Relaxed structures from a DFT study of cyclo[C(CHCH)CHCHCHCH] adsorbed on Ni(111)

They can include metastable forms and reference structures, such as a clean host or a free molecule. Learned potentials proposed many of the starting structures, and made any amorphous part.

A slab (C7H6Ni64, net moment 38 μB), relaxed in rev-vdW-DF2 with the first 32 atoms held:
77
Lattice="9.8909 0 0 -4.9455 8.5658 0 0 0 22.5" pbc="T T F"
Ni 0 0 6
Ni 2.473 0 6
Ni 4.946 0 6
Ni 7.418 0 6
Ni -1.236 2.141 6
Ni 1.236 2.141 6
Ni 3.709 2.141 6
Ni 6.182 2.141 6
Ni -2.473 4.283 6
Ni 0 4.283 6
Ni 2.473 4.283 6
Ni 4.946 4.283 6
Ni -3.709 6.424 6
Ni -1.236 6.424 6
Ni 1.236 6.424 6
Ni 3.709 6.424 6
Ni 0 1.428 8.019
Ni 2.473 1.428 8.019
Ni 4.946 1.428 8.019
Ni 7.418 1.428 8.019
Ni -1.236 3.569 8.019
Ni 1.236 3.569 8.019
Ni 3.709 3.569 8.019
Ni 6.182 3.569 8.019
Ni -2.473 5.71 8.019
Ni 0 5.71 8.019
Ni 2.473 5.71 8.019
Ni 4.946 5.71 8.019
Ni -3.709 7.852 8.019
Ni -1.236 7.852 8.019
Ni 1.236 7.852 8.019
Ni 3.709 7.852 8.019
Ni 1.231 0.698 10.037
Ni 3.718 0.708 10.019
Ni 6.201 0.707 10.042
Ni 8.66 0.706 10.033
Ni 0.01 2.846 10.016
Ni 2.482 2.849 10.02
Ni 4.954 2.863 10.031
Ni -1.248 4.982 10.049
Ni 1.247 4.992 10.016
Ni 6.186 4.99 10.047
Ni -2.476 7.127 10.022
Ni -0.004 7.128 10.027
Ni 2.484 7.132 10.032
Ni 4.948 7.133 10.043
Ni 7.423 2.87 10.051
Ni 3.73 5.003 10.058
Ni 2.498 0.02 12.003
Ni 1.257 2.134 12.026
Ni 3.715 2.12 12.014
Ni 6.193 2.112 12.009
Ni -1.202 2.159 12.004
Ni 2.46 4.246 12.009
Ni 0.037 4.263 12.009
Ni -1.206 6.422 12.023
Ni 1.213 6.403 12.002
Ni -3.667 6.458 12.038
Ni 0.006 8.558 12.023
Ni 0.014 0.042 12.12
Ni 4.95 4.232 12.11
Ni 3.663 6.383 12.1
Ni 2.469 8.563 12.08
Ni -2.428 4.257 12.195
C 3.848 7.888 13.48
C 5.27 5.838 13.967
C -3.261 6.361 13.979
H 3.036 8.49 13.979
C 6.755 4.012 14.133
C 5.34 4.378 14.069
C -2.349 5.215 14.075
C 4.042 6.608 14.081
H -3.02 7.343 14.393
H 7.109 3.067 14.548
H -1.336 5.298 14.473
H 4.559 3.79 14.559
H 3.284 6.215 14.772

A slab (C7H6Ni64, net moment 37.8 μB), relaxed in rev-vdW-DF2 with the first 32 atoms held:
77
Lattice="9.8909 0 0 -4.9455 8.5658 0 0 0 22.5" pbc="T T F"
Ni 0 0 6
Ni 2.473 0 6
Ni 4.946 0 6
Ni 7.418 0 6
Ni -1.236 2.141 6
Ni 1.236 2.141 6
Ni 3.709 2.141 6
Ni 6.182 2.141 6
Ni -2.473 4.283 6
Ni 0 4.283 6
Ni 2.473 4.283 6
Ni 4.946 4.283 6
Ni -3.709 6.424 6
Ni -1.236 6.424 6
Ni 1.236 6.424 6
Ni 3.709 6.424 6
Ni 0 1.428 8.019
Ni 2.473 1.428 8.019
Ni 4.946 1.428 8.019
Ni 7.418 1.428 8.019
Ni -1.236 3.569 8.019
Ni 1.236 3.569 8.019
Ni 3.709 3.569 8.019
Ni 6.182 3.569 8.019
Ni -2.473 5.71 8.019
Ni 0 5.71 8.019
Ni 2.473 5.71 8.019
Ni 4.946 5.71 8.019
Ni -3.709 7.852 8.019
Ni -1.236 7.852 8.019
Ni 1.236 7.852 8.019
Ni 3.709 7.852 8.019
Ni 1.245 0.715 10.024
Ni 3.716 0.729 10.037
Ni 6.186 0.721 10.035
Ni 8.662 0.72 10.036
Ni -0.001 2.85 10.034
Ni 7.419 2.86 10.033
Ni -1.234 4.993 10.028
Ni 1.259 4.982 10.04
Ni 3.716 4.978 10.039
Ni 6.195 4.985 10.033
Ni -2.466 7.136 10.02
Ni 0.006 7.134 10.017
Ni 2.483 7.131 10.019
Ni 4.947 7.125 10.031
Ni 4.954 2.846 10.058
Ni 2.485 2.867 10.054
Ni 1.223 2.12 12.006
Ni 0.015 4.308 11.996
Ni 4.983 4.316 12.04
Ni -3.677 6.442 12.006
Ni -1.228 6.429 12.027
Ni 1.22 6.437 12.005
Ni 3.708 6.433 12.026
Ni -2.472 8.549 12.017
Ni -0.001 8.534 12.007
Ni 2.489 8.523 12.007
Ni -4.933 8.555 12.022
Ni -1.222 2.121 12.084
Ni 3.687 2.11 12.11
Ni 6.206 2.071 12.114
Ni -2.418 4.303 12.122
Ni 2.453 4.296 12.183
C 7.415 2.999 13.499
H 8.342 2.608 14.003
C 4.929 3.214 13.972
C 4.702 4.653 13.978
C 3.629 2.545 14.068
C 6.207 2.532 14.095
C 2.605 3.587 14.121
C 3.253 4.872 14.059
H 5.431 5.358 14.386
H 1.61 3.424 14.536
H 2.817 5.791 14.456
H 3.508 1.575 14.559
H 6.241 1.687 14.798

A slab (C7H6Ni64, net moment 37.7 μB), relaxed in rev-vdW-DF2 with the first 32 atoms held:
77
Lattice="9.8909 0 0 -4.9455 8.5658 0 0 0 22.5" pbc="T T F"
Ni 0 0 6
Ni 2.473 0 6
Ni 4.946 0 6
Ni 7.418 0 6
Ni -1.236 2.141 6
Ni 1.236 2.141 6
Ni 3.709 2.141 6
Ni 6.182 2.141 6
Ni -2.473 4.283 6
Ni 0 4.283 6
Ni 2.473 4.283 6
Ni 4.946 4.283 6
Ni -3.709 6.424 6
Ni -1.236 6.424 6
Ni 1.236 6.424 6
Ni 3.709 6.424 6
Ni 0 1.428 8.019
Ni 2.473 1.428 8.019
Ni 4.946 1.428 8.019
Ni 7.418 1.428 8.019
Ni -1.236 3.569 8.019
Ni 1.236 3.569 8.019
Ni 3.709 3.569 8.019
Ni 6.182 3.569 8.019
Ni -2.473 5.71 8.019
Ni 0 5.71 8.019
Ni 2.473 5.71 8.019
Ni 4.946 5.71 8.019
Ni -3.709 7.852 8.019
Ni -1.236 7.852 8.019
Ni 1.236 7.852 8.019
Ni 3.709 7.852 8.019
Ni 1.243 0.723 10.034
Ni 3.691 0.704 10.042
Ni 6.174 0.711 10.013
Ni 8.651 0.718 10.011
Ni 0.004 2.844 10.034
Ni 7.436 2.839 10.048
Ni 2.486 2.86 10.02
Ni 4.953 2.859 10.022
Ni -1.224 4.988 10.038
Ni 1.235 4.986 10.041
Ni 3.723 5.015 10.042
Ni 6.196 5.004 10.039
Ni 0.002 7.134 10.027
Ni 2.495 7.127 10.04
Ni 4.965 7.129 10.03
Ni -2.48 7.136 10.059
Ni 7.347 0.002 11.984
Ni 9.857 0.002 11.96
Ni 3.728 2.148 12.015
Ni 6.167 2.131 12.022
Ni 2.518 4.313 12.017
Ni 4.957 4.256 12.013
Ni 7.419 4.251 12.007
Ni -1.201 6.406 12.02
Ni 1.235 6.416 12.02
Ni -0.015 8.56 12.021
Ni 2.455 0.016 12.117
Ni 1.306 2.215 12.083
Ni 0.004 4.269 12.091
Ni 3.717 6.463 12.135
Ni 8.632 2.113 12.159
Ni -3.663 6.358 12.161
C 0.115 2.656 13.504
C 0.132 0.158 13.913
C -0.515 1.474 14.019
C 4.419 7.413 13.97
C -3.355 8.503 13.954
H 0.014 3.58 14.117
C 5.467 6.4 14.089
C -3.145 7.062 14.07
H 2.245 0.664 14.447
H 3.417 7.284 14.394
H 5.297 5.407 14.503
H -2.229 6.626 14.47
H 8.567 1.56 14.761

A slab (C7H6Ni64, net moment 37.8 μB), relaxed in rev-vdW-DF2 with the first 32 atoms held:
77
Lattice="9.8909 0 0 -4.9455 8.5658 0 0 0 22.5" pbc="T T F"
Ni 0 0 6
Ni 2.473 0 6
Ni 4.946 0 6
Ni 7.418 0 6
Ni -1.236 2.141 6
Ni 1.236 2.141 6
Ni 3.709 2.141 6
Ni 6.182 2.141 6
Ni -2.473 4.283 6
Ni 0 4.283 6
Ni 2.473 4.283 6
Ni 4.946 4.283 6
Ni -3.709 6.424 6
Ni -1.236 6.424 6
Ni 1.236 6.424 6
Ni 3.709 6.424 6
Ni 0 1.428 8.019
Ni 2.473 1.428 8.019
Ni 4.946 1.428 8.019
Ni 7.418 1.428 8.019
Ni -1.236 3.569 8.019
Ni 1.236 3.569 8.019
Ni 3.709 3.569 8.019
Ni 6.182 3.569 8.019
Ni -2.473 5.71 8.019
Ni 0 5.71 8.019
Ni 2.473 5.71 8.019
Ni 4.946 5.71 8.019
Ni -3.709 7.852 8.019
Ni -1.236 7.852 8.019
Ni 1.236 7.852 8.019
Ni 3.709 7.852 8.019
Ni 1.236 0.708 10.029
Ni 3.732 0.697 10.042
Ni 6.187 0.694 10.041
Ni 8.665 0.7 10.036
Ni 2.477 2.848 10.017
Ni 4.953 2.847 10.018
Ni 7.42 2.842 10.029
Ni 0.006 2.851 10.019
Ni -1.228 4.997 10.024
Ni 1.243 5.009 10.034
Ni 3.712 5.003 10.034
Ni 6.188 5.002 10.036
Ni -2.475 7.132 10.035
Ni 4.946 7.142 10.033
Ni 0.012 7.148 10.054
Ni 2.48 7.129 10.058
Ni 2.485 0.023 11.997
Ni 7.447 0.034 12.047
Ni 1.242 2.142 12.027
Ni -1.208 2.156 12.006
Ni 3.695 2.15 12.006
Ni 6.181 2.152 12.018
Ni 2.471 4.245 12.005
Ni 4.96 4.238 12.007
Ni -2.462 4.271 12.022
Ni -0.001 4.262 12.016
Ni -1.251 6.402 12.008
Ni 0.048 0.017 12.127
Ni -3.697 6.402 12.085
Ni 1.215 6.384 12.105
Ni 3.73 6.352 12.111
Ni 4.925 0.008 12.188
C 4.933 7.275 13.501
C 7.14 0.324 13.99
H 5.864 6.89 14.001
C 2.443 7.455 13.977
C 5.688 0.52 14.076
C 1.154 6.767 14.068
C 3.731 6.791 14.096
C 0.114 7.792 14.122
H 7.858 1.036 14.405
H 5.237 1.429 14.476
H 1.045 5.79 14.548
H -0.884 7.609 14.523
H 3.777 5.941 14.791
